Relaxed structures: Pm-3m PaIr3(110) on Im-3m W(110)

2 cells of PaIr3(110) on 6 of W(110), with [1-10] along [1-1-1]; the film is strained by −4.5% and −4.5% in the plane and +5.5% along its normal. The learned potential PET-MAD placed the film on the substrate, for up to three pairs of terminations. DFT then relaxed up to 6 Å on each side of the interface, with the rest of the substrate held and the rest of the film rigid, and the same atoms of each slab alone.

The interface (30 Ir, 10 Pa and 36 W atoms), relaxed in r2SCAN+rVV10:
76
Lattice="-5.4713 0 0 0 -7.7376 0 0 0 40.32" pbc="T T F"
W -4.559 -6.445 6.732
W -1.823 -6.445 6.732
W -5.47 -3.866 6.732
W -2.735 -3.866 6.732
W -3.647 -1.287 6.732
W -0.911 -1.287 6.732
W -5.47 -7.736 8.883
W -2.734 -7.736 8.883
W -3.646 -5.157 8.883
W -0.911 -5.157 8.883
W -4.558 -2.578 8.883
W -1.823 -2.578 8.883
W -4.559 -6.448 11.111
W -1.824 -6.448 11.111
W -2.736 -3.869 11.111
W 0 -3.869 11.111
W -3.647 -1.29 11.111
W -0.912 -1.29 11.111
W -3.649 -5.152 13.343
W -0.915 -5.152 13.343
W -5.468 -0.006 13.343
W -2.734 -0.006 13.342
W -4.559 -2.582 13.353
W -1.825 -2.577 13.353
W -4.567 -6.448 15.546
W -1.817 -6.448 15.546
W -5.452 -3.86 15.599
W -2.718 -3.868 15.603
W -3.666 -1.291 15.602
W -0.932 -1.299 15.598
W -2.818 -7.721 17.73
W -3.567 -5.176 17.733
W -0.083 -7.724 17.793
W -0.831 -5.172 17.794
W -4.564 -2.574 17.883
W -1.819 -2.584 17.884
Ir -2.07 -4.482 19.903
Ir -4.678 -4.414 19.904
Ir -4.317 -0.666 19.905
Ir -1.71 -0.734 19.906
Pa -0.458 -6.443 21.198
Ir -3.194 -6.443 21.447
Pa -0.458 -2.574 21.369
Ir -3.194 -2.574 21.476
Ir -4.589 -4.527 22.851
Ir -1.817 -4.526 22.861
Ir -4.571 -0.623 22.863
Ir -1.799 -0.621 22.852
Pa -3.194 -6.443 24.379
Ir -0.458 -6.443 24.363
Pa -3.194 -2.574 24.361
Ir -0.458 -2.574 24.38
Ir -4.563 -4.508 25.88
Ir -1.825 -4.508 25.882
Ir -4.563 -0.64 25.88
Ir -1.825 -0.639 25.882
Ir -3.194 -6.444 27.39
Pa -0.458 -6.443 27.391
Ir -3.194 -2.575 27.39
Pa -0.458 -2.574 27.391
Ir -4.56 -4.51 28.92
Ir -1.825 -4.508 28.912
Ir -4.56 -0.641 28.92
Ir -1.825 -0.64 28.912
Pa -3.192 -6.445 30.45
Ir -0.46 -6.445 30.492
Pa -3.192 -2.576 30.45
Ir -0.46 -2.576 30.492
Ir -4.594 -4.509 32.087
Ir -1.794 -4.51 32.098
Ir -4.594 -0.64 32.087
Ir -1.794 -0.641 32.098
Ir -3.207 -6.441 33.401
Ir -3.207 -2.573 33.401
Pa -0.465 -6.445 33.522
Pa -0.465 -2.576 33.522

The strained slab of Pm-3m PaIr3(110) alone (30 Ir and 10 Pa atoms), relaxed in r2SCAN+rVV10:
40
Lattice="-5.4713 0 0 0 -7.7376 0 0 0 26.88" pbc="T T F"
Ir -4.524 -4.509 6.832
Ir -1.865 -4.508 6.83
Ir -4.528 -0.64 6.859
Ir -1.864 -0.64 6.859
Pa -0.459 -6.431 8.035
Pa -0.459 -2.586 8.036
Ir -3.195 -6.432 8.298
Ir -3.195 -2.586 8.298
Ir -4.575 -4.509 9.717
Ir -1.814 -4.509 9.717
Ir -4.579 -0.64 9.687
Ir -1.811 -0.64 9.687
Pa -3.195 -6.448 11.174
Ir -0.459 -6.448 11.157
Pa -3.195 -2.57 11.174
Ir -0.459 -2.569 11.157
Ir -4.563 -4.509 12.659
Ir -1.826 -4.508 12.661
Ir -4.563 -0.64 12.659
Ir -1.826 -0.639 12.661
Ir -3.195 -6.444 14.17
Pa -0.459 -6.443 14.171
Ir -3.195 -2.576 14.17
Pa -0.459 -2.574 14.171
Ir -4.56 -4.51 15.7
Ir -1.826 -4.508 15.691
Ir -4.56 -0.641 15.7
Ir -1.826 -0.64 15.691
Pa -3.193 -6.445 17.23
Pa -3.193 -2.576 17.23
Ir -0.461 -6.445 17.271
Ir -0.461 -2.576 17.271
Ir -4.595 -4.509 18.867
Ir -1.795 -4.51 18.877
Ir -4.595 -0.641 18.867
Ir -1.795 -0.642 18.877
Ir -3.207 -6.442 20.181
Ir -3.207 -2.573 20.181
Pa -0.466 -6.445 20.301
Pa -0.466 -2.576 20.301

The interface (30 Ir, 10 Pa and 36 W atoms), relaxed in r2SCAN+rVV10:
76
Lattice="-5.4713 0 0 0 -7.7376 0 0 0 40.96" pbc="T T F"
W -4.559 -6.445 6.769
W -1.823 -6.445 6.769
W -5.47 -3.866 6.769
W -2.735 -3.866 6.769
W -3.647 -1.287 6.769
W -0.911 -1.287 6.769
W -5.47 -7.736 8.92
W -2.734 -7.736 8.92
W -3.646 -5.157 8.92
W -0.911 -5.157 8.92
W -4.558 -2.578 8.92
W -1.823 -2.578 8.92
W -4.559 -6.448 11.148
W -1.824 -6.448 11.148
W -2.736 -3.869 11.148
W 0 -3.869 11.148
W -3.647 -1.29 11.148
W -0.912 -1.29 11.148
W -3.647 -5.163 13.38
W -0.911 -5.167 13.384
W -4.565 -2.583 13.379
W -1.828 -2.581 13.383
W -5.468 -0.002 13.382
W -2.734 -0.004 13.389
W -4.537 -6.44 15.648
W -1.801 -6.439 15.626
W -2.759 -3.893 15.597
W -0.013 -3.89 15.62
W -3.656 -1.279 15.617
W -0.911 -1.301 15.608
W -1.927 -2.618 17.739
W -5.411 -7.699 17.848
W -2.667 -7.701 17.811
W -4.636 -2.677 17.814
W -0.917 -5.156 17.915
W -3.61 -5.16 17.962
Ir -0.764 -1.532 19.724
Ir -3.615 -1.319 19.762
Ir -4.644 -6.324 20.046
Ir -4.856 -3.708 20.571
Pa -2.167 -3.644 20.782
Pa -1.913 -7.168 20.862
Ir -3.409 -5.492 22.399
Ir -0.627 -5.439 22.368
Ir -0.709 -1.651 22.381
Ir -3.407 -1.622 22.381
Pa -4.777 -7.465 23.825
Ir -2.039 -7.42 23.895
Ir -2.046 -3.559 23.916
Pa -4.773 -3.527 23.906
Ir -3.406 -5.491 25.394
Ir -0.673 -5.492 25.392
Ir -3.406 -1.623 25.394
Ir -0.673 -1.623 25.392
Ir -4.776 -7.427 26.902
Pa -2.04 -7.426 26.903
Ir -4.776 -3.559 26.902
Pa -2.04 -3.557 26.903
Ir -3.408 -5.492 28.413
Ir -0.671 -5.491 28.415
Ir -3.408 -1.623 28.413
Ir -0.671 -1.623 28.415
Pa -4.767 -7.428 29.935
Pa -4.767 -3.559 29.935
Ir -2.038 -7.426 29.992
Ir -2.038 -3.557 29.992
Ir -3.373 -5.494 31.506
Ir -0.717 -5.491 31.467
Ir -3.373 -1.625 31.506
Ir -0.717 -1.622 31.467
Ir -4.804 -7.427 32.819
Ir -4.804 -3.558 32.819
Pa -2.204 -7.427 33.231
Pa -2.204 -3.558 33.231
Ir -0.578 -5.491 34.147
Ir -0.578 -1.622 34.147

The strained slab of Pm-3m PaIr3(110) alone (30 Ir and 10 Pa atoms), relaxed in r2SCAN+rVV10:
40
Lattice="-5.4713 0 0 0 -7.7376 0 0 0 28" pbc="T T F"
Ir -0.581 -5.548 6.838
Ir -0.581 -1.679 6.838
Pa -2.191 -7.482 7.761
Pa -2.191 -3.613 7.762
Ir -4.791 -7.482 8.145
Ir -4.791 -3.614 8.145
Ir -3.361 -5.548 9.457
Ir -0.682 -5.548 9.529
Ir -3.361 -1.679 9.457
Ir -0.682 -1.679 9.529
Pa -4.753 -7.482 11.009
Ir -2.033 -7.482 10.966
Pa -4.753 -3.613 11.009
Ir -2.033 -3.613 10.966
Ir -3.399 -5.548 12.491
Ir -0.666 -5.548 12.489
Ir -3.399 -1.679 12.491
Ir -0.666 -1.679 12.489
Ir -4.769 -7.484 13.999
Pa -2.033 -7.482 14.001
Ir -4.769 -3.615 13.999
Pa -2.033 -3.613 14.001
Ir -3.401 -5.548 15.511
Ir -0.664 -5.548 15.513
Ir -3.401 -1.679 15.511
Ir -0.664 -1.679 15.513
Pa -4.76 -7.484 17.032
Pa -4.76 -3.615 17.032
Ir -2.031 -7.482 17.09
Ir -2.031 -3.613 17.09
Ir -3.366 -5.55 18.604
Ir -0.71 -5.547 18.564
Ir -3.366 -1.681 18.604
Ir -0.71 -1.679 18.564
Ir -4.797 -7.483 19.916
Ir -4.797 -3.614 19.916
Pa -2.197 -7.483 20.329
Pa -2.197 -3.614 20.329
Ir -0.571 -5.547 21.245
Ir -0.571 -1.678 21.245
